Relaxed surfaces of InGaP2 (P-4m2)

Miller indices refer to the conventional cell with roughly a = 4.0 Å, c = 5.8 Å. A slab's termination, or an adsorbate's site, needn't be the most stable one. Unless it was free, the lattice is the bulk crystal's, which may come from another functional.

A (311) slab (9 Ga, 9 In and 18 P atoms), relaxed in r2SCAN+rVV10 with the first 14 atoms held:
36
Lattice="6.9573 0 0 -0.0974 10.5845 0 0 0 25.0893" pbc="T T F"
Ga 5.765 5.282 10.53
P 0.027 9.752 10.865
In 4.573 9.06 11.146
P 5.689 3.076 11.427
Ga 3.479 2.255 11.762
P 4.698 6.725 12.096
In 2.287 6.033 12.377
P 3.403 0.049 12.659
Ga 1.095 9.812 12.993
P 2.411 3.698 13.328
In 0 3.006 13.609
P 1.019 7.607 13.89
Ga 5.765 6.785 14.225
P 0.125 0.671 14.559
P 6.695 9.22 7.226
P 5.972 0.702 7.549
In 4.918 7.601 7.885
P 4.989 5.141 8.238
Ga 3.885 0.597 8.528
P 3.153 9.012 8.95
In 2.684 4.649 8.975
Ga 0.896 8.414 9.212
P 2.464 2.188 9.556
In 6.933 1.469 9.83
P 1 6.147 10.079
In 4.628 0.12 14.934
P 5.614 4.552 15.113
Ga 3.362 3.712 15.544
P 4.69 8.295 15.691
In 2.36 7.463 16.2
Ga 1.58 0.422 16.383
P 3.528 1.618 16.636
In 0.047 5.344 17.078
P 2.513 5.125 17.211
Ga 6.376 7.929 17.268
P 1.242 9.207 17.802

A (311) slab (9 Ga, 9 In and 18 P atoms), relaxed in r2SCAN+rVV10 with the first 14 atoms held:
36
Lattice="6.9573 0 0 -0.0974 10.5845 0 0 0 25.1423" pbc="T T F"
In 2.287 6.033 10.583
P 3.403 0.049 10.865
Ga 1.095 9.812 11.199
P 2.411 3.698 11.533
In 0 3.006 11.815
P 1.019 7.607 12.096
Ga 5.765 6.785 12.43
P 0.125 0.671 12.765
In 4.573 10.563 13.046
P 5.689 4.579 13.328
Ga 3.479 3.758 13.662
P 4.698 8.228 13.996
In 2.287 7.536 14.278
P 3.403 1.552 14.559
P 3.016 9.865 7.188
P 2.786 1.482 7.571
Ga 1.329 8.49 8.084
P 1.231 6.139 8.172
In 0.459 1.628 8.436
Ga 6.18 5.483 9.111
In 4.404 9.117 9.215
P 6.8 9.865 9.164
P 5.735 3.181 9.485
Ga 3.447 2.19 9.878
P 4.68 6.817 10.268
Ga 1.151 0.832 14.941
P 2.348 5.14 15.164
In 6.846 4.463 15.64
P 1.003 9.173 15.781
Ga 5.806 8.252 16.218
In 4.974 1.109 16.491
P 0.249 2.179 16.618
Ga 3.636 6.047 16.884
P 5.881 6.116 17.273
In 2.726 8.466 17.474
P 4.846 9.676 17.909

A (211) slab (7 Ga, 7 In and 14 P atoms), relaxed in r2SCAN+rVV10 with the first 12 atoms held:
28
Lattice="6.9573 0 0 -2.384 7.657 0 0 0 25.0163" pbc="T T F"
P 3.403 1.084 10.575
P 2.411 4.793 10.648
Ga 1.192 0.327 11.037
In 0 4.155 11.037
P -1.268 5.952 12.277
P 0.125 2.003 12.35
In 4.671 1.366 12.739
Ga 3.479 5.194 12.739
P 3.403 3.162 13.979
P 2.411 6.871 14.053
Ga 1.192 2.405 14.442
In 0 6.233 14.442
P 0.792 7.432 7.047
P 2.768 1.996 7.1
In 0.432 2.237 7.945
Ga -0.924 6.249 8.07
P -1.234 3.982 8.708
P 6.883 0.017 9.019
Ga 3.441 3.035 9.266
In 2.092 6.908 9.255
P 1.115 0.407 15.69
P 0.049 4.017 15.698
Ga 3.499 7.294 16.242
In 4.538 3.43 16.287
Ga 1.352 5.178 17.241
In 2.871 0.011 17.487
P 4.951 1.338 17.613
P 3.587 5.339 17.616

A (210) slab (14 Ga, 14 In and 28 P atoms), relaxed in r2SCAN+rVV10:
56
Lattice="8.9188 0 0 0 11.401 0 0 0 26.8263" pbc="T T F"
P 4.96 2.139 7.309
In 0.393 10.878 7.696
P 6.657 3.541 7.769
P 7.086 9.801 7.874
Ga 2.021 8.98 8.512
Ga 3.103 2.641 8.601
P 0.705 7.117 8.655
In 5.524 0.104 8.832
P 0.953 1.684 8.846
In 5.645 5.301 9.202
Ga 8.011 8.573 9.691
Ga 7.895 2.832 9.788
P 3.67 9.95 9.822
P 3.534 4.309 10.119
In 1.595 5.89 10.64
P 6.237 7.259 10.647
In 1.818 0.089 10.756
P 6.249 1.488 10.839
P 8.871 4.17 11.544
Ga 4.428 8.555 11.569
P 0.034 9.863 11.583
Ga 4.513 2.84 11.75
In 7.121 5.708 12.507
P 2.642 7.278 12.479
P 2.662 1.601 12.584
In 7.206 11.375 12.583
P 5.336 9.858 13.338
Ga 0.841 2.938 13.406
Ga 0.943 8.638 13.421
P 5.366 4.158 13.489
In 3.496 5.675 14.243
P 8.041 7.302 14.242
In 3.582 0.007 14.319
P 8.06 1.577 14.347
Ga 6.19 8.541 15.077
P 1.75 4.162 15.243
Ga 6.274 2.854 15.257
P 1.831 9.87 15.282
P 4.453 7.189 15.987
In 8.885 5.789 16.07
In 0.189 0.189 16.186
P 4.465 1.558 16.179
P 7.169 10.01 16.707
P 7.033 4.249 17.005
Ga 2.807 8.532 17.038
Ga 2.691 2.873 17.135
In 5.057 11.002 17.625
In 5.179 5.804 17.994
P 0.83 7.384 17.981
P 1.079 1.417 18.171
Ga 7.6 8.342 18.225
Ga 8.681 3.28 18.314
P 3.617 4.1 18.952
In 1.391 5.178 19.131
P 4.046 9.241 19.057
P 5.743 7.839 19.518
